Relaxed structures from a DFT study of the Ta adatom on Si-terminated C40 TaSi2(10-10)

They can include metastable forms and reference structures, such as a clean host or a free molecule. Learned potentials proposed many of the starting structures, and made any amorphous part.

A slab (Si60Ta25), relaxed in r2SCAN with the first 36 atoms held:
85
Lattice="9.5532 -6.5569 0 9.5532 6.5569 0 0 0 24" pbc="T T F"
Si 2.388 1.093 6.5
Si 7.165 1.093 6.5
Si 11.941 1.093 6.5
Si 16.718 1.093 6.5
Si 6.03 -3.278 7.155
Si 10.806 -3.278 7.155
Si 3.523 -1.093 7.155
Si 8.3 -1.093 7.155
Si 13.076 -1.093 7.155
Si 6.03 3.279 7.155
Si 10.807 3.279 7.155
Si 8.3 5.464 7.155
Ta 9.553 -5.464 7.811
Ta 4.777 1.093 7.811
Ta 9.553 1.093 7.811
Ta 14.33 1.093 7.811
Si 8.3 -3.278 8.466
Si 13.076 -3.278 8.466
Si 6.03 -1.093 8.466
Si 10.806 -1.093 8.466
Si 15.583 -1.093 8.466
Si 8.3 3.279 8.466
Si 13.077 3.279 8.466
Si 10.806 5.464 8.466
Si 2.388 1.093 9.121
Si 7.165 1.093 9.121
Si 11.941 1.093 9.121
Si 16.718 1.093 9.121
Ta 5.971 -3.278 9.879
Ta 10.747 -3.278 9.879
Ta 3.583 -1.093 9.879
Ta 8.359 -1.093 9.879
Ta 13.136 -1.093 9.879
Ta 5.971 3.279 9.879
Ta 10.747 3.279 9.879
Ta 8.359 5.464 9.879
Si 9.554 1.103 10.538
Si 9.566 -5.47 10.602
Si 4.763 1.089 10.599
Si 14.328 1.098 10.55
Si 8.396 -3.287 11.289
Si 13.191 -3.283 11.294
Si 5.915 -1.11 11.313
Si 10.694 -1.073 11.29
Si 15.467 -1.105 11.292
Si 8.427 3.284 11.297
Si 13.18 3.288 11.302
Si 10.71 5.454 11.342
Ta 7.176 1.094 11.893
Ta 11.928 1.113 11.944
Ta 16.708 1.075 11.991
Ta 2.377 1.097 12.067
Si 10.649 -3.216 12.571
Si 8.408 -1.07 12.583
Si 13.175 -1.083 12.567
Si 8.44 5.437 12.632
Si 5.864 -3.312 12.708
Si 3.671 -1.091 12.661
Si 5.946 3.254 12.704
Si 10.68 3.299 12.771
Si 9.542 1.077 13.121
Si 14.305 1.062 13.13
Si 9.48 -5.513 13.152
Si 4.857 1.113 13.199
Ta 15.542 -1.073 13.947
Ta 8.272 -3.255 13.958
Ta 13.156 -3.219 13.976
Ta 6.027 -1.086 13.992
Ta 10.785 -1.103 14.025
Ta 8.291 3.192 13.982
Ta 13.084 3.195 13.975
Ta 10.791 5.577 14.068
Si 7.024 1.106 14.675
Si 11.828 1.113 14.705
Si 3.094 0.862 14.833
Si 16.701 1.072 14.786
Ta 10.704 -4.209 15.008
Si 8.368 -1.018 15.26
Si 3.743 -1.3 15.379
Si 13.26 -0.946 15.372
Si 8.3 5.298 15.391
Si 9.502 1.105 15.596
Si 14.36 1.188 15.596
Si 9.317 -5.944 16.089
Si 11.781 -2.374 16.293

A slab (Si60Ta25), relaxed in r2SCAN with the first 36 atoms held:
85
Lattice="9.5532 -6.5569 0 9.5532 6.5569 0 0 0 24" pbc="T T F"
Si 2.388 1.093 6.5
Si 7.165 1.093 6.5
Si 11.941 1.093 6.5
Si 16.718 1.093 6.5
Si 6.03 -3.278 7.155
Si 10.806 -3.278 7.155
Si 3.523 -1.093 7.155
Si 8.3 -1.093 7.155
Si 13.076 -1.093 7.155
Si 6.03 3.279 7.155
Si 10.807 3.279 7.155
Si 8.3 5.464 7.155
Ta 9.553 -5.464 7.811
Ta 4.777 1.093 7.811
Ta 9.553 1.093 7.811
Ta 14.33 1.093 7.811
Si 8.3 -3.278 8.466
Si 13.076 -3.278 8.466
Si 6.03 -1.093 8.466
Si 10.806 -1.093 8.466
Si 15.583 -1.093 8.466
Si 8.3 3.279 8.466
Si 13.077 3.279 8.466
Si 10.806 5.464 8.466
Si 2.388 1.093 9.121
Si 7.165 1.093 9.121
Si 11.941 1.093 9.121
Si 16.718 1.093 9.121
Ta 5.971 -3.278 9.879
Ta 10.747 -3.278 9.879
Ta 3.583 -1.093 9.879
Ta 8.359 -1.093 9.879
Ta 13.136 -1.093 9.879
Ta 5.971 3.279 9.879
Ta 10.747 3.279 9.879
Ta 8.359 5.464 9.879
Si 9.552 1.091 10.54
Si 14.333 1.103 10.542
Si 9.564 -5.471 10.561
Si 4.783 1.087 10.585
Si 8.412 -3.278 11.319
Si 13.206 -3.274 11.293
Si 10.682 -1.104 11.308
Si 15.486 -1.075 11.27
Si 8.418 3.273 11.291
Si 13.198 3.277 11.312
Si 10.695 5.428 11.336
Si 5.899 -1.12 11.351
Ta 2.397 1.09 11.92
Ta 7.151 1.086 11.926
Ta 11.929 1.085 11.936
Ta 16.731 1.084 11.944
Si 10.722 -3.292 12.632
Si 8.395 -1.101 12.625
Si 13.212 -1.053 12.572
Si 5.929 3.309 12.6
Si 8.416 5.46 12.617
Si 3.605 -1.091 12.719
Si 10.704 3.218 12.715
Si 5.938 -3.301 12.755
Si 9.619 -5.477 13.138
Si 9.525 1.079 13.103
Si 14.341 1.073 13.1
Si 4.802 1.169 13.232
Ta 5.937 -1.063 14.034
Ta 10.752 -1.08 14.003
Ta 15.594 -1.045 13.978
Ta 13.109 3.144 13.975
Ta 8.292 3.228 13.995
Ta 8.433 -3.307 14.063
Ta 13.179 -3.095 14.06
Ta 10.7 5.39 14.057
Ta 2.667 0.928 14.709
Si 7.067 1.076 14.664
Si 11.788 1.145 14.741
Si 16.722 1.134 14.771
Si 10.838 -3.447 15.225
Si 5.887 3.142 15.204
Si 8.308 -1.031 15.339
Si 13.188 -0.841 15.312
Si 3.555 -1.353 15.376
Si 8.377 5.488 15.35
Si 9.709 -5.59 15.616
Si 9.472 1.089 15.614
Si 14.346 1.218 15.567

A slab (Si60Ta25), relaxed in r2SCAN with the first 36 atoms held:
85
Lattice="9.5532 -6.5569 0 9.5532 6.5569 0 0 0 24" pbc="T T F"
Si 2.388 1.093 6.5
Si 7.165 1.093 6.5
Si 11.941 1.093 6.5
Si 16.718 1.093 6.5
Si 6.03 -3.278 7.155
Si 10.806 -3.278 7.155
Si 3.523 -1.093 7.155
Si 8.3 -1.093 7.155
Si 13.076 -1.093 7.155
Si 6.03 3.279 7.155
Si 10.807 3.279 7.155
Si 8.3 5.464 7.155
Ta 9.553 -5.464 7.811
Ta 4.777 1.093 7.811
Ta 9.553 1.093 7.811
Ta 14.33 1.093 7.811
Si 8.3 -3.278 8.466
Si 13.076 -3.278 8.466
Si 6.03 -1.093 8.466
Si 10.806 -1.093 8.466
Si 15.583 -1.093 8.466
Si 8.3 3.279 8.466
Si 13.077 3.279 8.466
Si 10.806 5.464 8.466
Si 2.388 1.093 9.121
Si 7.165 1.093 9.121
Si 11.941 1.093 9.121
Si 16.718 1.093 9.121
Ta 5.971 -3.278 9.879
Ta 10.747 -3.278 9.879
Ta 3.583 -1.093 9.879
Ta 8.359 -1.093 9.879
Ta 13.136 -1.093 9.879
Ta 5.971 3.279 9.879
Ta 10.747 3.279 9.879
Ta 8.359 5.464 9.879
Si 4.777 1.094 10.544
Si 9.559 1.087 10.541
Si 9.55 -5.461 10.57
Si 14.33 1.1 10.554
Si 8.424 -3.275 11.326
Si 13.202 -3.258 11.313
Si 5.913 -1.115 11.333
Si 10.691 -1.112 11.322
Si 15.473 -1.087 11.298
Si 8.416 3.274 11.284
Si 13.198 3.29 11.315
Si 10.681 5.447 11.327
Ta 2.384 1.101 11.901
Ta 7.159 1.092 11.914
Ta 11.922 1.105 11.938
Ta 16.719 1.107 11.962
Si 3.602 -1.075 12.626
Si 8.406 -1.095 12.612
Si 13.19 -1.047 12.577
Si 5.94 3.266 12.625
Si 8.4 5.448 12.61
Si 10.689 3.243 12.725
Si 5.916 -3.282 12.77
Si 10.733 -3.289 12.785
Si 9.55 -5.487 13.138
Si 4.7 1.108 13.114
Si 9.525 1.086 13.112
Si 14.312 1.093 13.131
Ta 8.365 -3.316 14.021
Ta 13.28 -3.141 14.038
Ta 15.505 -1.104 14.003
Ta 5.959 -1.018 14.031
Ta 10.773 -1.031 13.996
Ta 8.281 3.229 13.996
Ta 13.092 3.242 13.995
Ta 10.702 5.444 14.027
Si 7.09 1.115 14.632
Si 16.645 1.102 14.738
Si 11.815 1.177 14.71
Ta 2.175 1.264 14.739
Si 3.501 -1.029 15.228
Si 8.389 -1.064 15.319
Si 13.11 -0.899 15.347
Si 8.32 5.467 15.356
Si 9.492 1.08 15.637
Si 4.664 1.23 15.583
Si 14.298 1.198 15.612
Si 6.024 3.231 15.587
Si 9.399 -5.593 15.697

A slab (Si60Ta25), relaxed in r2SCAN with the first 36 atoms held:
85
Lattice="9.5532 -6.5569 0 9.5532 6.5569 0 0 0 24" pbc="T T F"
Si 2.388 1.093 6.5
Si 7.165 1.093 6.5
Si 11.941 1.093 6.5
Si 16.718 1.093 6.5
Si 6.03 -3.278 7.155
Si 10.806 -3.278 7.155
Si 3.523 -1.093 7.155
Si 8.3 -1.093 7.155
Si 13.076 -1.093 7.155
Si 6.03 3.279 7.155
Si 10.807 3.279 7.155
Si 8.3 5.464 7.155
Ta 9.553 -5.464 7.811
Ta 4.777 1.093 7.811
Ta 9.553 1.093 7.811
Ta 14.33 1.093 7.811
Si 8.3 -3.278 8.466
Si 13.076 -3.278 8.466
Si 6.03 -1.093 8.466
Si 10.806 -1.093 8.466
Si 15.583 -1.093 8.466
Si 8.3 3.279 8.466
Si 13.077 3.279 8.466
Si 10.806 5.464 8.466
Si 2.388 1.093 9.121
Si 7.165 1.093 9.121
Si 11.941 1.093 9.121
Si 16.718 1.093 9.121
Ta 5.971 -3.278 9.879
Ta 10.747 -3.278 9.879
Ta 3.583 -1.093 9.879
Ta 8.359 -1.093 9.879
Ta 13.136 -1.093 9.879
Ta 5.971 3.279 9.879
Ta 10.747 3.279 9.879
Ta 8.359 5.464 9.879
Si 4.777 1.087 10.546
Si 14.324 1.103 10.547
Si 9.558 -5.467 10.573
Si 9.546 1.103 10.556
Si 8.406 -3.277 11.322
Si 13.204 -3.275 11.269
Si 5.899 -1.123 11.337
Si 10.694 -1.078 11.297
Si 15.473 -1.1 11.29
Si 8.418 3.272 11.303
Si 13.197 3.291 11.315
Si 10.699 5.443 11.338
Ta 2.378 1.108 11.937
Ta 7.149 1.085 11.953
Ta 11.913 1.113 11.954
Ta 16.713 1.089 11.951
Si 10.69 -3.231 12.596
Si 8.396 -1.1 12.623
Si 13.175 -1.057 12.554
Si 8.406 5.437 12.63
Si 3.597 -1.081 12.651
Si 5.958 3.264 12.67
Si 5.926 -3.291 12.779
Si 10.678 3.294 12.789
Si 9.514 -5.535 13.103
Si 4.727 1.101 13.096
Si 9.524 1.065 13.147
Si 14.309 1.073 13.11
Ta 13.213 -3.203 13.938
Ta 8.403 -3.33 14.033
Ta 10.78 -1.115 14.016
Ta 15.519 -1.071 13.951
Ta 5.958 -1.029 14.01
Ta 8.303 3.215 13.996
Ta 13.097 3.196 13.969
Ta 10.749 5.551 14.094
Si 11.82 1.121 14.732
Si 16.587 1.109 14.691
Ta 11.101 -4.529 14.848
Si 6.96 1.176 14.8
Si 8.353 -1.033 15.262
Si 13.192 -1.003 15.31
Si 3.65 -1.301 15.398
Si 8.282 5.403 15.365
Si 4.454 1.217 15.479
Si 9.499 1.09 15.627
Si 14.29 1.139 15.589
Si 9.152 -5.623 15.891
Si 2.358 0.253 16.457

A slab (Si60Ta25), relaxed in r2SCAN with the first 36 atoms held:
85
Lattice="9.5532 -6.5569 0 9.5532 6.5569 0 0 0 24" pbc="T T F"
Si 2.388 1.093 6.5
Si 7.165 1.093 6.5
Si 11.941 1.093 6.5
Si 16.718 1.093 6.5
Si 6.03 -3.278 7.155
Si 10.806 -3.278 7.155
Si 3.523 -1.093 7.155
Si 8.3 -1.093 7.155
Si 13.076 -1.093 7.155
Si 6.03 3.279 7.155
Si 10.807 3.279 7.155
Si 8.3 5.464 7.155
Ta 9.553 -5.464 7.811
Ta 4.777 1.093 7.811
Ta 9.553 1.093 7.811
Ta 14.33 1.093 7.811
Si 8.3 -3.278 8.466
Si 13.076 -3.278 8.466
Si 6.03 -1.093 8.466
Si 10.806 -1.093 8.466
Si 15.583 -1.093 8.466
Si 8.3 3.279 8.466
Si 13.077 3.279 8.466
Si 10.806 5.464 8.466
Si 2.388 1.093 9.121
Si 7.165 1.093 9.121
Si 11.941 1.093 9.121
Si 16.718 1.093 9.121
Ta 5.971 -3.278 9.879
Ta 10.747 -3.278 9.879
Ta 3.583 -1.093 9.879
Ta 8.359 -1.093 9.879
Ta 13.136 -1.093 9.879
Ta 5.971 3.279 9.879
Ta 10.747 3.279 9.879
Ta 8.359 5.464 9.879
Si 4.773 1.091 10.547
Si 14.331 1.102 10.539
Si 9.554 -5.465 10.585
Si 9.543 1.1 10.559
Si 8.41 -3.283 11.301
Si 13.197 -3.274 11.286
Si 5.896 -1.113 11.33
Si 10.697 -1.084 11.298
Si 15.479 -1.102 11.298
Si 8.412 3.268 11.309
Si 13.194 3.284 11.306
Si 10.69 5.441 11.325
Ta 2.364 1.089 11.917
Ta 11.92 1.109 11.945
Ta 7.143 1.086 11.96
Ta 16.72 1.091 11.968
Si 10.693 -3.253 12.608
Si 3.601 -1.096 12.631
Si 8.406 -1.09 12.609
Si 13.198 -1.061 12.568
Si 8.425 5.435 12.616
Si 5.905 -3.281 12.732
Si 5.942 3.275 12.703
Si 10.682 3.273 12.785
Si 4.707 1.102 13.074
Si 9.526 1.067 13.146
Si 14.326 1.085 13.101
Si 9.508 -5.535 13.174
Ta 8.35 -3.266 13.988
Ta 13.162 -3.222 13.958
Ta 10.793 -1.12 14.026
Ta 5.954 -1.031 14.02
Ta 15.544 -1.024 13.964
Ta 8.291 3.201 14.002
Ta 13.114 3.193 13.966
Ta 10.808 5.523 14.063
Si 11.83 1.121 14.772
Si 16.81 1.088 14.821
Si 6.786 1.278 14.782
Ta 10.951 -4.496 14.972
Si 8.419 5.473 15.177
Si 13.212 -0.988 15.277
Si 8.327 -0.984 15.432
Si 4.212 1.184 15.435
Si 3.669 -1.317 15.45
Si 14.37 1.115 15.527
Si 9.479 1.153 15.594
Si 9.813 -2.58 16.158
Si 2.18 0.124 16.421

A slab (Si60Ta25), relaxed in r2SCAN with the first 36 atoms held:
85
Lattice="9.5532 -6.5569 0 9.5532 6.5569 0 0 0 24" pbc="T T F"
Si 2.388 1.093 6.5
Si 7.165 1.093 6.5
Si 11.941 1.093 6.5
Si 16.718 1.093 6.5
Si 6.03 -3.278 7.155
Si 10.806 -3.278 7.155
Si 3.523 -1.093 7.155
Si 8.3 -1.093 7.155
Si 13.076 -1.093 7.155
Si 6.03 3.279 7.155
Si 10.807 3.279 7.155
Si 8.3 5.464 7.155
Ta 9.553 -5.464 7.811
Ta 4.777 1.093 7.811
Ta 9.553 1.093 7.811
Ta 14.33 1.093 7.811
Si 8.3 -3.278 8.466
Si 13.076 -3.278 8.466
Si 6.03 -1.093 8.466
Si 10.806 -1.093 8.466
Si 15.583 -1.093 8.466
Si 8.3 3.279 8.466
Si 13.077 3.279 8.466
Si 10.806 5.464 8.466
Si 2.388 1.093 9.121
Si 7.165 1.093 9.121
Si 11.941 1.093 9.121
Si 16.718 1.093 9.121
Ta 5.971 -3.278 9.879
Ta 10.747 -3.278 9.879
Ta 3.583 -1.093 9.879
Ta 8.359 -1.093 9.879
Ta 13.136 -1.093 9.879
Ta 5.971 3.279 9.879
Ta 10.747 3.279 9.879
Ta 8.359 5.464 9.879
Si 9.557 1.101 10.539
Si 9.565 -5.468 10.585
Si 4.762 1.089 10.598
Si 14.322 1.101 10.553
Si 8.407 -3.289 11.272
Si 13.192 -3.283 11.307
Si 5.915 -1.109 11.31
Si 10.701 -1.075 11.276
Si 15.472 -1.09 11.292
Si 8.426 3.279 11.29
Si 13.183 3.287 11.308
Si 10.704 5.457 11.338
Ta 7.173 1.094 11.918
Ta 2.389 1.095 12.04
Ta 11.931 1.097 11.954
Ta 16.715 1.082 11.972
Si 10.674 -3.211 12.571
Si 8.432 -1.07 12.574
Si 13.188 -1.085 12.606
Si 5.91 3.27 12.604
Si 8.41 5.42 12.639
Si 5.864 -3.319 12.689
Si 3.675 -1.091 12.655
Si 10.705 3.288 12.768
Si 9.482 -5.544 13.096
Si 9.558 1.09 13.103
Si 14.326 1.056 13.128
Si 4.837 1.083 13.252
Ta 8.254 -3.259 13.926
Ta 13.159 -3.242 14.048
Ta 6.052 -1.115 13.985
Ta 10.77 -1.061 13.975
Ta 15.556 -1.096 13.998
Ta 8.277 3.195 13.99
Ta 13.111 3.192 13.987
Ta 10.806 5.56 14.063
Si 7.082 1.038 14.688
Si 11.84 1.13 14.743
Ta 10.531 -4.282 14.938
Si 3.001 0.899 14.909
Si 16.85 1.042 14.873
Si 5.876 3.074 15.184
Si 3.767 -1.253 15.343
Si 8.448 -1.117 15.348
Si 13.128 -0.956 15.317
Si 8.423 5.296 15.393
Si 9.508 1.05 15.604
Si 14.403 1.089 15.566
Si 9.577 -6.145 16.298

A slab (Si60Ta25), relaxed in r2SCAN with the first 36 atoms held:
85
Lattice="9.5532 -6.5569 0 9.5532 6.5569 0 0 0 24" pbc="T T F"
Si 2.388 1.093 6.5
Si 7.165 1.093 6.5
Si 11.941 1.093 6.5
Si 16.718 1.093 6.5
Si 6.03 -3.278 7.155
Si 10.806 -3.278 7.155
Si 3.523 -1.093 7.155
Si 8.3 -1.093 7.155
Si 13.076 -1.093 7.155
Si 6.03 3.279 7.155
Si 10.807 3.279 7.155
Si 8.3 5.464 7.155
Ta 9.553 -5.464 7.811
Ta 4.777 1.093 7.811
Ta 9.553 1.093 7.811
Ta 14.33 1.093 7.811
Si 8.3 -3.278 8.466
Si 13.076 -3.278 8.466
Si 6.03 -1.093 8.466
Si 10.806 -1.093 8.466
Si 15.583 -1.093 8.466
Si 8.3 3.279 8.466
Si 13.077 3.279 8.466
Si 10.806 5.464 8.466
Si 2.388 1.093 9.121
Si 7.165 1.093 9.121
Si 11.941 1.093 9.121
Si 16.718 1.093 9.121
Ta 5.971 -3.278 9.879
Ta 10.747 -3.278 9.879
Ta 3.583 -1.093 9.879
Ta 8.359 -1.093 9.879
Ta 13.136 -1.093 9.879
Ta 5.971 3.279 9.879
Ta 10.747 3.279 9.879
Ta 8.359 5.464 9.879
Si 9.55 1.091 10.544
Si 9.566 -5.467 10.585
Si 4.772 1.09 10.609
Si 14.334 1.1 10.564
Si 8.414 -3.283 11.314
Si 13.194 -3.289 11.28
Si 5.91 -1.11 11.334
Si 10.686 -1.097 11.305
Si 15.475 -1.09 11.3
Si 8.42 3.28 11.291
Si 13.195 3.284 11.32
Si 10.702 5.451 11.325
Ta 2.379 1.105 11.95
Ta 7.173 1.087 11.921
Ta 11.926 1.111 11.946
Ta 16.723 1.091 11.981
Si 3.626 -1.071 12.604
Si 8.408 -1.098 12.601
Si 13.185 -1.045 12.577
Si 5.909 3.245 12.579
Si 8.432 5.452 12.614
Si 5.913 -3.317 12.744
Si 10.702 -3.281 12.702
Si 10.696 3.264 12.738
Si 9.537 1.093 13.108
Si 9.617 -5.464 13.195
Si 14.3 1.083 13.154
Si 4.582 1.023 13.567
Ta 13.183 -3.136 13.946
Ta 8.357 -3.307 14.015
Ta 5.995 -1.121 13.991
Ta 10.742 -1.056 14.009
Ta 15.529 -1.108 13.991
Ta 8.27 3.203 13.978
Ta 13.096 3.283 14.006
Ta 10.772 5.451 14.019
Si 7.045 1.036 14.645
Si 11.832 1.16 14.71
Si 16.663 1.093 14.761
Ta 2.225 1.37 15.081
Si 5.838 3.066 15.14
Si 3.582 -0.862 15.232
Si 8.37 -1.073 15.314
Si 8.359 5.423 15.276
Si 13.087 -0.95 15.448
Si 9.472 1.085 15.606
Si 14.325 1.159 15.634
Si 9.403 -5.642 15.721
Si 11.588 -2.676 16.02

A slab (Si60Ta25), relaxed in r2SCAN with the first 36 atoms held:
85
Lattice="9.5532 -6.5569 0 9.5532 6.5569 0 0 0 24" pbc="T T F"
Si 2.388 1.093 6.5
Si 7.165 1.093 6.5
Si 11.941 1.093 6.5
Si 16.718 1.093 6.5
Si 6.03 -3.278 7.155
Si 10.806 -3.278 7.155
Si 3.523 -1.093 7.155
Si 8.3 -1.093 7.155
Si 13.076 -1.093 7.155
Si 6.03 3.279 7.155
Si 10.807 3.279 7.155
Si 8.3 5.464 7.155
Ta 9.553 -5.464 7.811
Ta 4.777 1.093 7.811
Ta 9.553 1.093 7.811
Ta 14.33 1.093 7.811
Si 8.3 -3.278 8.466
Si 13.076 -3.278 8.466
Si 6.03 -1.093 8.466
Si 10.806 -1.093 8.466
Si 15.583 -1.093 8.466
Si 8.3 3.279 8.466
Si 13.077 3.279 8.466
Si 10.806 5.464 8.466
Si 2.388 1.093 9.121
Si 7.165 1.093 9.121
Si 11.941 1.093 9.121
Si 16.718 1.093 9.121
Ta 5.971 -3.278 9.879
Ta 10.747 -3.278 9.879
Ta 3.583 -1.093 9.879
Ta 8.359 -1.093 9.879
Ta 13.136 -1.093 9.879
Ta 5.971 3.279 9.879
Ta 10.747 3.279 9.879
Ta 8.359 5.464 9.879
Si 9.57 -5.467 10.587
Si 4.773 1.078 10.567
Si 9.55 1.098 10.555
Si 14.328 1.104 10.551
Si 13.181 -3.304 11.225
Si 8.401 -3.283 11.315
Si 5.912 -1.124 11.342
Si 10.685 -1.079 11.293
Si 15.478 -1.083 11.28
Si 8.421 3.271 11.308
Si 13.195 3.289 11.321
Si 10.702 5.45 11.329
Ta 2.383 1.082 12.024
Ta 7.138 1.1 11.959
Ta 11.915 1.114 11.973
Ta 16.731 1.074 11.983
Si 13.188 -1.055 12.542
Si 10.683 -3.249 12.6
Si 8.38 -1.099 12.615
Si 5.889 3.302 12.578
Si 8.439 5.428 12.619
Si 3.648 -1.099 12.682
Si 5.95 -3.318 12.805
Si 10.685 3.291 12.791
Si 4.776 1.108 13.118
Si 9.515 1.094 13.14
Si 14.342 1.052 13.118
Si 9.511 -5.523 13.171
Ta 13.103 -3.175 13.875
Ta 8.452 -3.287 14.029
Ta 5.955 -1.059 14.041
Ta 10.746 -1.078 13.976
Ta 15.521 -1.114 14.003
Ta 13.101 3.137 14
Ta 8.244 3.236 14.026
Ta 10.862 5.553 14.041
Si 6.95 1.111 14.729
Si 11.772 1.115 14.78
Si 10.889 -4.552 14.878
Si 16.806 1.073 14.876
Si 8.517 5.56 15.164
Si 8.39 -1.061 15.33
Si 3.638 -1.344 15.379
Si 13.13 -1.058 15.446
Ta 3.681 1.196 15.415
Si 5.825 3.172 15.409
Si 14.392 1.03 15.544
Si 9.447 1.081 15.647
Si 13.451 -3.102 16.682

A slab (Si60Ta25), relaxed in r2SCAN with the first 36 atoms held:
85
Lattice="9.5532 -6.5569 0 9.5532 6.5569 0 0 0 24" pbc="T T F"
Si 2.388 1.093 6.5
Si 7.165 1.093 6.5
Si 11.941 1.093 6.5
Si 16.718 1.093 6.5
Si 6.03 -3.278 7.155
Si 10.806 -3.278 7.155
Si 3.523 -1.093 7.155
Si 8.3 -1.093 7.155
Si 13.076 -1.093 7.155
Si 6.03 3.279 7.155
Si 10.807 3.279 7.155
Si 8.3 5.464 7.155
Ta 9.553 -5.464 7.811
Ta 4.777 1.093 7.811
Ta 9.553 1.093 7.811
Ta 14.33 1.093 7.811
Si 8.3 -3.278 8.466
Si 13.076 -3.278 8.466
Si 6.03 -1.093 8.466
Si 10.806 -1.093 8.466
Si 15.583 -1.093 8.466
Si 8.3 3.279 8.466
Si 13.077 3.279 8.466
Si 10.806 5.464 8.466
Si 2.388 1.093 9.121
Si 7.165 1.093 9.121
Si 11.941 1.093 9.121
Si 16.718 1.093 9.121
Ta 5.971 -3.278 9.879
Ta 10.747 -3.278 9.879
Ta 3.583 -1.093 9.879
Ta 8.359 -1.093 9.879
Ta 13.136 -1.093 9.879
Ta 5.971 3.279 9.879
Ta 10.747 3.279 9.879
Ta 8.359 5.464 9.879
Si 9.543 1.099 10.549
Si 14.339 1.095 10.541
Si 9.568 -5.47 10.564
Si 4.777 1.09 10.578
Si 8.41 -3.279 11.308
Si 13.198 -3.269 11.302
Si 5.911 -1.114 11.319
Si 10.69 -1.09 11.293
Si 15.484 -1.098 11.296
Si 8.407 3.283 11.306
Si 13.2 3.277 11.303
Si 10.697 5.432 11.343
Ta 2.396 1.087 11.945
Ta 11.931 1.102 11.945
Ta 16.732 1.086 11.935
Ta 7.14 1.095 11.954
Si 10.711 -3.29 12.648
Si 8.427 -1.092 12.59
Si 13.2 -1.044 12.565
Si 8.421 5.468 12.62
Si 5.92 -3.299 12.722
Si 3.625 -1.101 12.67
Si 10.682 3.233 12.739
Si 5.902 3.288 12.724
Si 9.521 1.087 13.128
Si 14.344 1.089 13.102
Si 9.607 -5.471 13.153
Si 4.712 1.126 13.199
Ta 8.392 -3.273 14.042
Ta 13.084 -3.099 14.015
Ta 6.018 -1.068 13.988
Ta 10.789 -1.062 13.987
Ta 15.553 -1.019 13.969
Ta 8.294 3.226 13.981
Ta 13.109 3.17 13.969
Ta 10.718 5.421 14.064
Si 7.091 1.116 14.724
Si 11.838 1.141 14.748
Si 16.732 1.126 14.748
Ta 2.514 1.081 14.859
Si 10.724 -3.348 15.252
Si 3.605 -1.281 15.322
Si 8.356 -0.978 15.311
Si 13.247 -0.878 15.325
Si 8.317 5.436 15.329
Si 9.576 -5.608 15.648
Si 9.517 1.132 15.635
Si 14.347 1.221 15.579
Si 4.88 0.761 15.721

A slab (Si60Ta25), relaxed in r2SCAN with the first 36 atoms held:
85
Lattice="9.5532 -6.5569 0 9.5532 6.5569 0 0 0 24" pbc="T T F"
Si 2.388 1.093 6.5
Si 7.165 1.093 6.5
Si 11.941 1.093 6.5
Si 16.718 1.093 6.5
Si 6.03 -3.278 7.155
Si 10.806 -3.278 7.155
Si 3.523 -1.093 7.155
Si 8.3 -1.093 7.155
Si 13.076 -1.093 7.155
Si 6.03 3.279 7.155
Si 10.807 3.279 7.155
Si 8.3 5.464 7.155
Ta 9.553 -5.464 7.811
Ta 4.777 1.093 7.811
Ta 9.553 1.093 7.811
Ta 14.33 1.093 7.811
Si 8.3 -3.278 8.466
Si 13.076 -3.278 8.466
Si 6.03 -1.093 8.466
Si 10.806 -1.093 8.466
Si 15.583 -1.093 8.466
Si 8.3 3.279 8.466
Si 13.077 3.279 8.466
Si 10.806 5.464 8.466
Si 2.388 1.093 9.121
Si 7.165 1.093 9.121
Si 11.941 1.093 9.121
Si 16.718 1.093 9.121
Ta 5.971 -3.278 9.879
Ta 10.747 -3.278 9.879
Ta 3.583 -1.093 9.879
Ta 8.359 -1.093 9.879
Ta 13.136 -1.093 9.879
Ta 5.971 3.279 9.879
Ta 10.747 3.279 9.879
Ta 8.359 5.464 9.879
Si 9.55 1.107 10.55
Si 9.563 -5.468 10.589
Si 4.764 1.092 10.592
Si 14.332 1.094 10.557
Si 8.395 -3.294 11.259
Si 13.183 -3.277 11.295
Si 5.919 -1.107 11.298
Si 10.704 -1.069 11.264
Si 15.472 -1.112 11.304
Si 8.417 3.279 11.297
Si 13.18 3.281 11.297
Si 10.703 5.453 11.344
Ta 7.162 1.094 11.951
Ta 11.932 1.098 11.972
Ta 16.711 1.074 11.981
Ta 2.386 1.099 12.084
Si 10.655 -3.209 12.559
Si 3.671 -1.114 12.639
Si 8.445 -1.074 12.558
Si 13.205 -1.076 12.581
Si 8.412 5.425 12.638
Si 5.858 -3.314 12.678
Si 5.91 3.26 12.749
Si 10.682 3.287 12.78
Si 9.471 -5.548 13.114
Si 9.559 1.069 13.138
Si 14.329 1.07 13.146
Si 4.816 1.088 13.183
Ta 8.24 -3.245 13.911
Ta 13.067 -3.227 13.976
Ta 6.055 -1.092 13.962
Ta 10.819 -1.095 13.974
Ta 15.549 -1.053 13.976
Ta 8.306 3.19 13.976
Ta 13.107 3.196 13.987
Ta 10.791 5.556 14.079
Si 7.15 1.068 14.701
Si 2.898 0.896 14.843
Si 11.889 1.095 14.755
Si 16.838 1.062 14.862
Ta 10.482 -4.246 14.964
Si 8.452 -1.093 15.315
Si 13.22 -1.014 15.312
Si 3.78 -1.297 15.446
Si 8.344 5.251 15.426
Si 9.559 1.039 15.64
Si 14.402 1.09 15.596
Si 5.03 0.694 15.918
Si 9.476 -6.13 16.271
